Relaxed structures: amorphous SiO2/HfO2 with an oxide layer of 75% Sc and 25% Te

Each slab has the added oxide between SiO2 below and HfO2 above. Learned potentials melted, quenched and relaxed it. DFT then relaxed only its middle, for up to 12 steps.

A slab (Hf24O109Sc6Si24Te2), relaxed in r2SCAN:
165
Lattice="10.5 0 0 0 10.5 0 0 0 29" pbc="T T F"
O 2.996 5.014 5.052
O 5.246 6.572 5.392
O 5.366 3.873 5.453
Si 4.455 5.193 5.755
O 0.257 4.085 6.016
O 7.318 8.254 5.987
Si 1.819 4.564 6.119
O 7.016 1.911 6.191
O 10.146 8.079 6.341
Si 5.887 7.631 6.477
O 3.101 0.407 6.573
O 2.465 3.141 6.64
Si 5.922 2.995 6.713
O 4.772 8.794 6.73
O 1.563 6.036 6.783
Si 8.675 8.676 6.825
O 8.685 10.321 6.874
Si 8.118 1.306 7.225
Si 0.922 7.451 7.222
O 2.119 8.527 7.159
Si 3.167 1.871 7.321
O 9.255 2.443 7.336
Si 3.418 9.474 7.306
O 4.248 5.209 7.412
O 4.739 2.2 7.469
Si 10.026 3.853 7.47
O 6.521 4.073 7.804
O 9.201 5.213 7.87
O 6.17 6.789 7.851
Si 5.619 5.339 8.323
O 8.483 7.932 8.25
O 7.323 1.287 8.64
O 0.644 3.569 8.623
O 0.328 7.123 8.715
O 2.486 1.594 8.776
Si 9.276 6.598 8.769
O 3.622 9.763 8.909
Si 2.873 0.361 9.808
O 5.081 5.337 9.814
O 9.388 0.467 10.142
Si 7.967 1.293 10.129
Si 0.984 3.519 10.181
O 1.463 10.123 10.214
O 8.655 6.392 10.281
O 8.34 2.848 10.487
O 2.334 4.357 10.57
O 0.939 2.042 10.815
Si 0.33 0.541 10.861
O 3.738 0.816 11.075
O 10.392 4.285 11.101
O 6.925 0.73 11.18
Si 5.354 5.083 11.377
O 5.642 3.54 11.587
Si 9.063 3.598 11.717
Sc 5.354 1.637 11.825
O 6.366 6.268 11.769
Si 7.998 6.319 11.8
Si 2.419 4.99 12.055
O 0.2 0.171 12.442
O 8.291 4.816 12.383
O 4.012 5.425 12.362
O 1.476 6.229 12.48
O 9.412 2.469 12.86
O 8.366 7.451 12.866
O 2.285 3.864 13.216
Si 9.73 0.989 13.473
O 5.49 1.11 13.832
O 8.661 10.386 13.937
Si 0.896 6.285 14.029
Te 4.238 9.782 14.022
O 2.916 8.327 14.215
O 0.224 7.736 14.313
O 5.62 3.644 14.394
O 10.468 5.011 14.38
O 2.817 0.338 14.533
Sc 8.732 8.459 14.508
Hf 3.93 4.55 14.574
Sc 0.848 3.289 14.662
O 0.109 1.329 14.8
Si 6.084 2.183 14.966
O 2.227 5.995 15.021
Sc 1.225 9.513 14.961
O 7.652 2.024 15.235
O 2.947 2.982 15.349
O 4.723 9.059 15.802
Hf 3.338 7.449 16.048
O 7.412 9.255 15.974
Sc 8.535 0.477 16.125
O 4.543 5.748 16.075
O 10.022 9.475 16.096
O 5.254 1.884 16.306
O 1.752 8.518 16.675
Si 2.557 2.526 16.847
O 1.008 3.165 16.776
Hf 6.074 9.299 17.485
O 2.184 1.117 17.557
O 7.184 0.639 17.752
O 3.573 3.339 17.847
O 6.635 7.37 17.876
O 4.036 7.524 17.99
O 9.298 7.451 17.98
Hf 0.177 8.964 18.025
O 9.792 0.52 18.107
O 9.224 3.754 18.195
O 6.295 3.964 18.191
Te 10.444 5.603 18.235
Sc 5.445 5.828 18.21
O 4.654 0.184 18.272
Hf 5.6 2.036 18.259
Hf 0.253 2.295 18.579
O 1.148 7.008 18.883
O 1.112 4.341 19.167
O 1.762 9.401 19.278
Hf 3.09 0.384 19.522
Hf 7.949 7.492 19.537
O 6.971 9.281 19.467
Hf 8.246 0.413 19.597
Hf 7.815 3.943 19.627
Hf 2.936 7.641 19.644
Hf 2.933 3.772 19.732
O 6.986 2.076 19.818
O 1.751 2.034 19.888
O 3.904 5.635 19.894
O 9.431 5.698 19.915
O 6.857 5.772 19.852
O 4.302 2.196 20.049
O 9.487 9.153 20.004
O 9.49 2.125 20.157
O 4.108 9.159 20.215
O 8.293 0.419 21.74
O 3.043 3.897 21.749
O 8.294 3.896 21.741
O 3.055 7.407 21.746
O 8.306 7.407 21.736
O 3.042 0.419 21.751
O 0.323 0.409 21.946
O 5.571 0.409 21.945
O 0.323 3.902 21.947
O 5.572 3.903 21.945
O 0.334 7.406 21.937
O 5.582 7.407 21.933
Hf 4.455 2.156 22.236
Hf 9.706 2.155 22.23
Hf 4.467 5.655 22.227
Hf 9.719 5.654 22.223
Hf 4.466 9.157 22.229
Hf 9.719 9.156 22.221
Hf 1.797 0.407 23.337
Hf 7.05 0.408 23.329
Hf 1.798 3.902 23.336
Hf 7.05 3.902 23.329
Hf 1.804 7.404 23.33
Hf 7.056 7.405 23.321
O 3.093 2.158 23.718
O 8.343 2.157 23.709
O 3.101 5.655 23.7
O 5.911 5.66 23.75
O 8.351 5.654 23.692
O 3.1 9.158 23.701
O 8.351 9.159 23.69
O 0.649 2.155 23.759
O 5.901 2.157 23.758
O 0.66 5.659 23.754
O 0.659 9.152 23.753
O 5.912 9.154 23.751

A slab (Hf24O109Sc6Si24Te2), relaxed in r2SCAN:
165
Lattice="10.5 0 0 0 10.5 0 0 0 29" pbc="T T F"
O 10.183 8.895 5.092
O 0.717 1.18 5.315
O 10.373 3.712 5.441
O 9.416 6.224 5.363
O 7.665 4.291 5.713
O 4.187 0.811 5.81
Si 0.645 10.102 5.787
O 5.076 3.48 5.855
Si 9.2 7.764 5.858
O 7.568 8.087 5.912
O 2.205 9.547 5.943
O 2.51 2.918 5.992
Si 9.216 4.729 6.017
Si 0.905 2.618 6.118
O 4.89 8.663 6.265
Si 3.995 2.358 6.384
O 5.842 6.102 6.422
Si 6.223 4.49 6.46
Si 3.746 9.859 6.483
Si 6.169 7.696 6.721
O 10.27 10.38 7.12
O 9.73 7.758 7.393
O 9.373 4.705 7.647
O 0.59 2.769 7.738
O 4.166 2.169 8.004
O 6.368 3.982 7.988
Si 9.988 9.17 8.134
O 3.679 10.112 8.103
O 6.127 0.39 8.285
O 6.428 7.874 8.344
Si 10.389 3.931 8.659
Si 4.596 0.791 8.766
O 0.977 9.071 8.754
O 8.571 9.499 8.811
Si 7.213 10.2 9.35
Si 6.157 4.456 9.498
O 0.998 4.649 9.566
O 9.422 3.159 9.703
O 6.851 5.848 9.656
O 1.738 7.058 9.861
Si 6.556 7.477 9.983
O 4.628 4.586 10.07
O 7.86 0.976 10.157
Si 1.327 8.557 10.234
O 4.617 1.038 10.366
O 6.465 9.182 10.368
Si 8.219 2.496 10.482
O 6.853 3.344 10.464
Si 1.319 5.758 10.682
O 8.137 7.431 10.669
O 5.095 7.069 10.905
O 2.504 9.192 11.133
Si 4.312 5.684 11.229
O 10.471 8.595 11.155
O 2.687 5.507 11.537
Si 9.434 7.394 11.538
O 10.439 6.067 11.55
Si 4.924 1.129 11.937
O 8.668 2.454 12.073
O 4.344 2.544 12.473
O 6.42 1.045 12.584
Si 2.639 9.91 12.576
O 1.466 0.512 12.718
O 4.863 5.119 12.716
O 4.169 10.43 12.685
Si 7.947 1.367 12.986
O 8.848 7.671 13.071
O 8.737 10.448 13.07
Si 4.434 3.771 13.48
Si 8.696 9.045 13.884
O 2.446 9.136 14.035
O 3.029 3.814 14.342
Sc 0.961 0.099 14.522
O 7.895 1.999 14.515
Te 7.308 4.492 14.505
O 5.622 3.548 14.653
O 10.02 9.115 14.807
O 7.374 9.124 14.883
O 2.929 1.066 15.076
O 6.574 6.027 15.221
O 0.606 2.229 15.286
Sc 6.855 0.545 15.673
Te 2.442 2.674 15.787
Sc 3.497 9.503 15.863
O 8.271 4.109 16.128
O 4.726 8 16.059
Hf 6.606 7.738 16.294
O 5.093 0.229 16.361
Sc 9.455 2.409 16.395
O 1.411 9.793 16.477
O 8.617 0.61 16.559
Sc 10.291 8.28 16.617
O 8.648 7.039 16.826
O 6.932 9.264 17.909
O 10.26 4.333 17.982
O 0.456 7.01 18.008
O 3.015 1.478 18.092
Hf 8.335 5.343 18.096
O 6.429 6.695 18.109
O 3.302 9.457 18.148
O 10.261 1.585 18.164
O 3.212 4.176 18.17
O 6.565 4.234 18.168
O 6.762 1.413 18.252
O 3.243 6.65 18.345
O 10.096 9.443 18.252
Hf 1.528 0.045 18.438
Sc 4.999 0.161 18.427
Hf 8.425 0.141 18.591
Hf 1.553 5.397 18.619
Hf 4.877 5.327 18.663
Hf 3.18 2.69 19.715
Hf 6.677 2.799 19.715
O 8.457 3.893 19.725
Hf 6.765 8.016 19.698
Hf 3.327 8.099 19.718
Hf 10.208 2.851 19.751
O 8.568 6.579 19.839
Hf 10.255 7.983 19.756
O 1.51 9.117 19.909
O 5.108 9.14 19.87
O 1.443 3.899 19.994
O 4.893 1.395 20.126
O 4.914 3.898 20.063
O 8.435 9.139 20.058
O 1.457 1.343 20.175
O 8.514 1.402 20.203
O 5.014 6.617 20.23
O 1.397 6.566 20.257
O 3.22 2.499 21.846
O 6.72 2.497 21.846
O 10.226 2.501 21.848
O 3.219 7.749 21.844
O 6.723 7.745 21.842
O 10.231 7.751 21.845
O 3.217 5.221 22.043
O 6.719 5.219 22.039
O 10.22 5.222 22.039
O 3.221 10.472 22.045
O 6.72 10.469 22.04
O 10.222 10.472 22.044
Hf 1.471 1.087 22.332
Hf 4.97 1.085 22.331
Hf 8.47 1.083 22.331
Hf 1.469 6.338 22.328
Hf 4.968 6.333 22.324
Hf 8.469 6.334 22.327
Hf 3.216 3.748 23.431
Hf 6.717 3.747 23.431
Hf 10.22 3.75 23.431
Hf 3.221 8.997 23.431
Hf 6.72 8.995 23.429
Hf 10.223 8.999 23.433
O 1.47 2.457 23.804
O 4.968 2.452 23.804
O 8.466 2.452 23.802
O 1.47 7.705 23.805
O 4.971 7.7 23.798
O 8.471 7.702 23.798
O 1.466 4.899 23.858
O 4.968 4.893 23.852
O 8.468 4.894 23.854
O 1.472 10.147 23.861
O 4.972 10.142 23.856
O 8.469 10.144 23.857

A slab (Hf24O109Sc6Si24Te2), relaxed in r2SCAN:
165
Lattice="10.5 0 0 0 10.5 0 0 0 29" pbc="T T F"
O 1.71 0.561 5.265
O 2.025 3.406 5.393
O 9.518 6.581 5.645
O 8.828 3.955 5.704
O 2.77 6.049 5.655
O 10.242 9.147 5.739
O 4.935 7.755 5.768
O 2.35 8.626 5.773
Si 1.447 2 5.986
O 10.325 1.927 6.109
Si 1.227 9.735 6.108
O 7.623 1.511 6.214
Si 3.375 7.465 6.223
O 7.717 8.217 6.319
Si 2.111 4.739 6.369
Si 9.323 7.994 6.427
Si 8.882 2.516 6.481
Si 9.522 5.212 6.487
Si 6.15 8.318 6.739
O 5.924 9.937 6.832
O 0.576 4.932 6.867
Si 6.875 0.625 7.38
O 2.175 1.933 7.443
O 3.033 4.495 7.664
O 1.116 10.161 7.698
O 3.365 7.484 7.849
O 8.635 5.38 7.855
O 9.944 7.774 7.933
O 8.842 2.826 8.079
O 5.944 7.46 8.119
O 8.086 10.448 8.225
O 5.98 1.523 8.372
Si 1.67 0.915 8.596
Si 8.258 4.146 8.83
Si 4.543 7.228 8.938
O 6.67 3.954 9.053
Si 3.41 4.391 9.22
O 2.952 0.322 9.368
Si 5.827 2.653 9.522
O 4.295 3.082 9.526
O 4.279 5.73 9.528
Si 10.068 7.981 9.521
O 0.769 1.758 9.641
Si 8.268 10.283 9.835
O 1.132 7.77 9.861
O 9.651 9.48 9.968
O 2.115 4.047 10.166
O 9.005 4.304 10.237
O 4.668 8.231 10.202
O 6.937 9.558 10.4
O 9.214 7.065 10.575
O 8.505 1.132 10.7
Si 1.431 2.712 10.806
Si 3.1 0.246 10.96
O 6.239 2.231 11.034
Si 5.557 9.188 11.187
O 4.632 0.038 11.355
Si 1.699 7.954 11.359
O 2.246 9.473 11.513
O 2.458 1.652 11.57
O 2.789 6.79 11.575
O 0.293 3.221 11.828
Si 9.387 4.033 11.766
Si 7.551 1.741 11.877
Si 9.437 7.103 12.215
O 0.453 7.762 12.427
O 8.264 3.094 12.471
O 9.496 5.452 12.585
O 5.874 8.663 12.66
O 8.424 8.021 13.037
O 7.315 0.673 13.061
Si 3.021 6.224 13.081
O 4.429 5.322 13.254
O 1.819 5.213 13.401
O 3.111 7.563 13.954
Hf 7.196 9.426 14.019
Te 1.93 0.332 14.059
O 3.414 1.336 14.529
O 0.59 1.486 14.598
Te 5.807 5.371 14.561
Hf 0.513 5.247 14.895
O 9.754 6.694 14.945
O 5.337 6.861 15.496
Sc 10.446 8.365 15.457
O 8.811 9.525 15.535
O 1.757 9.583 15.536
O 5.817 9.643 15.454
O 5.104 4.179 15.896
Sc 3.41 7.673 15.858
O 1.922 3.903 15.951
O 9.744 4.01 15.976
O 1.733 6.511 16.001
Sc 3.605 2.555 16.071
Sc 0.498 2.449 16.352
O 2.268 1.522 17.17
O 4.696 1.326 17.321
O 3.591 9.072 17.447
Hf 5.563 9.9 17.392
O 7.199 8.539 17.491
O 0.098 8.745 17.451
O 7.24 0.669 17.616
O 10.305 0.877 17.577
O 3.713 6.35 17.639
Hf 1.906 5.152 17.712
O 7.126 5.665 17.717
Hf 8.78 9.818 17.668
Sc 1.717 10.093 17.743
O 0.056 6.084 17.766
Sc 9.04 4.788 17.878
Hf 5.269 4.901 18.03
O 3.444 3.757 18.154
O 0.638 3.568 18.322
O 8.649 3.096 18.88
Hf 3.722 1.924 19.015
O 5.694 3.277 19.059
Hf 7.169 7.31 19.126
Hf 7.083 1.851 19.232
Hf 0.109 7.456 19.218
Hf 3.627 7.664 19.246
O 5.423 8.558 19.185
Hf 10.414 1.992 19.271
O 8.874 8.537 19.324
O 1.837 8.648 19.32
O 1.875 0.967 19.601
O 1.925 6.052 19.617
O 5.315 0.742 19.694
O 8.833 0.68 19.711
O 8.865 6.011 19.676
O 5.335 6.059 19.671
O 3.61 1.947 21.321
O 0.104 1.95 21.315
O 7.11 1.954 21.326
O 0.109 7.197 21.311
O 3.618 7.195 21.316
O 7.125 7.202 21.32
O 0.114 4.668 21.513
O 3.615 4.668 21.517
O 7.114 4.674 21.523
O 0.111 9.923 21.505
O 3.617 9.92 21.508
O 7.115 9.924 21.516
Hf 1.863 0.535 21.794
Hf 5.365 0.538 21.807
Hf 8.863 0.542 21.8
Hf 1.864 5.781 21.798
Hf 5.365 5.786 21.805
Hf 8.867 5.79 21.802
Hf 0.11 3.198 22.905
Hf 3.611 3.197 22.909
Hf 7.112 3.204 22.913
Hf 3.616 8.449 22.899
Hf 0.115 8.45 22.895
Hf 7.12 8.451 22.905
O 1.855 1.901 23.27
O 5.358 1.904 23.282
O 8.863 1.909 23.278
O 1.862 4.344 23.332
O 5.359 4.347 23.337
O 8.864 4.352 23.334
O 1.864 7.154 23.264
O 5.37 7.154 23.275
O 8.874 7.158 23.277
O 1.866 9.595 23.32
O 5.365 9.595 23.329
O 8.868 9.601 23.327

A slab (Hf24O109Sc6Si24Te2), relaxed in r2SCAN:
165
Lattice="10.5 0 0 0 10.5 0 0 0 29" pbc="T T F"
O 8.546 9.016 5.074
O 9.991 1.163 5.271
O 8.214 6.169 5.303
O 1.482 3.083 5.699
O 9.409 3.753 5.716
Si 7.879 7.685 5.837
Si 9.007 10.452 5.825
O 6.736 4.058 5.899
O 7.59 0.715 6.042
O 2.165 5.665 5.982
O 6.249 7.796 5.992
Si 10.462 2.546 6.06
Si 8.198 4.75 6.146
O 4.088 3.887 6.319
O 3.49 7.952 6.286
Si 2.477 4.132 6.467
O 5.176 10.099 6.508
Si 4.969 8.501 6.73
Si 5.566 3.624 6.948
Si 2.273 7.023 6.88
O 0.841 7.789 6.93
Si 6.334 0.602 7.06
O 9.816 9.944 7.15
O 5.664 2.043 7.26
O 8.616 7.689 7.275
O 10.492 2.224 7.642
Si 10.016 8.405 7.651
O 8.33 4.993 7.763
O 2.137 4.033 8.052
O 5.89 4.426 8.347
O 4.992 8.235 8.319
O 6.987 0.029 8.425
O 2.608 6.528 8.405
Si 7.31 4.896 9.027
Si 0.334 1.755 9.181
Si 2.215 5.175 9.199
O 10.432 8.45 9.225
O 1.04 0.313 9.283
O 2.622 8.875 9.489
Si 4.2 8.748 9.636
O 9.35 1.583 9.778
O 7.044 6.263 9.867
Si 1.13 9.336 9.908
O 7.734 3.671 10
O 0.846 5.539 10.05
O 4.868 10.192 10.019
Si 6.496 10.303 9.964
O 1.27 2.664 10.187
O 3.189 4.478 10.287
O 7.035 8.86 10.532
Si 8.179 2.252 10.636
O 4.697 7.593 10.644
O 6.998 1.125 10.769
Si 6.324 7.391 10.814
Si 2.445 3.296 11.168
O 1.035 9.19 11.511
Si 0.574 5.406 11.644
O 3.439 2.394 11.984
O 9.583 5.003 12.022
O 8.791 2.517 12.098
O 1.574 4.244 12.268
O 6.343 6.986 12.36
O 1.057 6.696 12.514
Si 0.631 8.278 12.811
Si 8.96 3.848 13.012
O 9.568 8.413 13.082
O 4.199 5.432 13.219
O 7.462 4.341 13.357
Te 8.783 10.282 13.411
Si 5.252 6.651 13.521
Sc 4.412 2.566 13.749
O 1.555 8.572 14.115
Sc 2.49 5.155 14.162
O 10.437 0.206 14.264
O 4.364 7.781 14.262
O 9.782 3.559 14.351
O 4.984 0.872 14.518
O 7.521 9.393 14.484
O 8.124 1.287 14.627
O 6.274 6.226 14.723
Si 6.856 4.733 14.812
O 3.054 3.445 14.876
O 5.619 3.699 15.011
Te 1.51 10.081 15.34
Hf 6.436 0.232 15.578
Hf 8.873 2.707 16.012
O 7.888 4.587 16.025
O 2.75 5.773 16.122
Hf 4.315 7.595 16.258
O 2.798 8.917 16.424
Sc 4.31 4.236 16.495
O 7.031 1.865 16.593
O 5.852 8.879 16.607
O 0.409 9.537 16.744
O 0.093 2.188 16.897
O 5.234 5.961 17.127
O 2.973 3.689 18.01
O 5.55 3.57 18.085
O 5.409 0.383 18.161
O 8.243 3.459 18.186
Hf 1.935 5.616 18.226
O 3.174 7.316 18.228
O 8.016 0.159 18.266
O 2.435 0.406 18.28
Sc 6.889 5.325 18.253
O 7.675 7.277 18.303
Hf 1.667 8.848 18.332
Hf 1.458 2.22 18.367
O 0.529 6.972 18.477
Hf 6.739 9.073 18.485
Hf 6.71 1.938 18.594
O 0.569 4.198 18.843
O 0.01 9.202 19.48
Sc 9.249 7.356 19.643
Hf 3.998 0.284 19.687
O 0.033 1.79 19.695
O 5.251 8.894 19.745
Hf 9.302 0.181 19.817
Hf 9.391 3.634 19.775
Hf 4.266 3.731 19.771
O 5.491 5.446 19.838
Sc 4.317 7.099 19.909
O 5.282 1.992 20.102
O 2.821 5.445 20.094
O 8.429 5.434 20.065
O 2.768 2.114 20.173
O 2.721 9.098 20.166
O 8.028 1.979 20.257
O 8.018 9.011 20.25
O 3.957 0.242 21.862
O 9.209 0.244 21.871
O 3.956 3.746 21.864
O 9.206 3.747 21.871
O 3.958 7.244 21.863
O 9.209 7.243 21.87
O 1.429 0.249 22.062
O 6.681 0.251 22.062
O 1.428 3.748 22.059
O 6.681 3.75 22.062
O 1.43 7.248 22.061
O 6.682 7.25 22.064
Hf 2.543 2 22.347
Hf 2.545 5.498 22.347
Hf 2.546 8.998 22.348
Hf 7.795 2 22.354
Hf 7.796 5.499 22.356
Hf 7.797 9 22.355
Hf 5.208 0.248 23.448
Hf 5.209 3.748 23.448
Hf 5.209 7.248 23.449
Hf 10.461 0.248 23.454
Hf 10.461 3.748 23.453
Hf 10.461 7.248 23.453
O 3.914 1.997 23.818
O 9.165 2 23.827
O 3.916 5.5 23.819
O 9.166 5.5 23.829
O 3.915 8.996 23.82
O 9.167 8.996 23.828
O 1.107 1.999 23.875
O 6.355 1.999 23.875
O 1.109 5.497 23.874
O 6.356 5.498 23.876
O 1.107 8.999 23.874
O 6.355 9.001 23.875

A slab (Hf24O109Sc6Si24Te2), relaxed in r2SCAN:
165
Lattice="10.5 0 0 0 10.5 0 0 0 29" pbc="T T F"
O 1.194 2.421 5.144
O 9.444 0.815 5.504
O 1.853 4.984 5.527
O 3.773 2.955 5.569
O 1.628 7.661 5.622
O 3.962 6.274 5.848
O 5.391 8.342 5.778
O 7.312 9.922 5.803
O 5.031 0.62 5.918
Si 2.246 3.444 5.862
O 1.341 10.381 5.923
Si 0.433 1.247 5.966
O 9.752 8.802 6.092
Si 2.404 6.354 6.217
O 6.418 5.698 6.349
Si 0.856 8.887 6.36
Si 5.823 9.786 6.391
Si 8.786 10.09 6.355
Si 4.861 2.137 6.476
O 6.269 3.005 6.488
Si 5.295 6.881 6.492
Si 6.443 4.4 7.341
O 0.125 1.775 7.469
O 2.088 3.343 7.461
O 2.34 6.485 7.846
O 4.353 1.982 8.027
O 1.108 8.76 7.958
O 5.719 9.681 8.02
O 8.699 10.322 7.971
O 5.27 7.155 8.093
O 5.158 4.375 8.337
Si 0.986 2.712 8.449
O 7.704 4.504 8.372
Si 1.553 7.498 8.859
Si 5.941 8.342 8.949
Si 4.672 3.061 9.148
O 0.121 3.906 9.097
O 7.517 8.313 9.288
Si 8.213 9.802 9.424
O 1.44 1.714 9.607
O 0.462 6.56 9.593
O 3.302 3.544 9.858
Si 7.925 4.332 10.022
O 2.5 8.042 10.045
O 7.119 0.309 10.075
O 5.69 2.385 10.164
O 8.214 2.76 10.208
Si 0.237 5.081 10.204
O 5.046 8.594 10.276
O 9.447 9.642 10.472
O 3.119 0.03 10.586
O 9.187 5.138 10.693
Si 1.939 1.038 10.943
Si 7.138 1.738 10.88
Si 3.561 8.966 10.855
O 6.653 4.715 11.029
O 1.473 4.675 11.289
Si 2.85 3.757 11.372
O 0.7 0.479 11.804
Si 9.665 10.431 11.875
O 8.471 1.057 11.996
O 2.448 2.255 11.998
Si 5.863 3.914 12.233
O 4.215 4.173 12.153
O 6.492 2.364 12.358
O 3.591 8.803 12.438
O 9.47 9.673 13.278
Te 5.472 8.395 13.384
O 6.148 10.159 13.585
O 6.162 4.514 13.704
Sc 7.668 0.866 13.886
O 7.207 7.563 13.982
Sc 1.766 1.507 14.091
O 0.002 2.178 14.143
O 1.577 10.039 14.214
O 2.53 3.64 14.924
O 7.783 2.786 14.984
O 4.502 8.443 15.005
Si 6.924 4.17 15.095
Hf 10.302 9.497 15.143
Te 1.398 5.099 15.315
Si 7.907 7.123 15.35
O 3.495 1.125 15.427
O 7.842 5.464 15.466
O 9.42 7.674 15.479
O 8.699 0.298 15.55
Sc 2.943 9.536 15.606
Sc 9.635 2.133 15.852
O 1.399 8.218 16.037
O 0.139 4.049 16.23
O 0.694 0.707 16.275
Sc 3.824 2.755 16.296
O 5.78 3.914 16.273
O 7.042 7.832 16.541
O 2.153 5.452 17.02
Sc 1.021 7.665 17.848
O 2.645 9.781 17.782
O 2.275 2.49 17.891
O 4.84 2.297 18.099
O 7.402 2.376 18.096
O 10.159 2.381 18.093
O 4.928 5.861 18.14
O 10.385 9.391 18.09
Hf 1.1 0.637 18.234
O 7.465 5.755 18.199
O 10.364 5.931 18.227
Hf 6.265 7.452 18.24
O 5.339 9.42 18.17
Hf 0.862 4.116 18.283
Hf 6.297 4.131 18.4
Hf 6.19 0.73 18.478
O 2.564 7.59 19.262
O 7.807 7.852 19.489
Hf 3.687 9.395 19.492
O 7.805 0.383 19.555
Hf 8.846 2.351 19.63
O 2.462 4.327 19.614
Hf 8.93 5.919 19.621
Hf 3.514 2.463 19.651
Hf 3.682 5.969 19.675
Hf 9.188 9.316 19.697
O 2.542 0.682 19.837
O 7.774 4.076 19.908
O 5.065 0.715 20.096
O 10.313 0.661 20.07
O 5.009 4.082 20.07
O 10.269 4.083 20.057
O 4.988 7.653 20.103
O 10.264 7.627 20.17
O 3.868 2.395 21.756
O 9.118 2.397 21.755
O 3.867 5.898 21.755
O 9.117 5.898 21.754
O 3.867 9.396 21.754
O 9.117 9.399 21.753
O 1.146 2.389 21.951
O 6.396 2.391 21.952
O 1.146 5.888 21.951
O 6.396 5.889 21.953
O 1.146 9.389 21.951
O 6.396 9.389 21.95
Hf 0.032 0.639 22.24
Hf 5.283 0.639 22.238
Hf 0.033 4.139 22.239
Hf 5.283 4.141 22.24
Hf 0.034 7.64 22.237
Hf 5.283 7.639 22.239
Hf 2.619 2.389 23.341
Hf 7.87 2.39 23.341
Hf 2.618 5.889 23.34
Hf 7.869 5.889 23.339
Hf 2.619 9.388 23.339
Hf 7.869 9.389 23.339
O 3.914 0.641 23.711
O 9.165 0.644 23.713
O 3.914 4.144 23.712
O 9.165 4.145 23.709
O 3.914 7.644 23.712
O 9.165 7.644 23.71
O 1.474 0.638 23.765
O 6.724 0.639 23.764
O 1.473 4.138 23.765
O 6.724 4.139 23.768
O 1.473 7.638 23.763
O 6.724 7.639 23.765
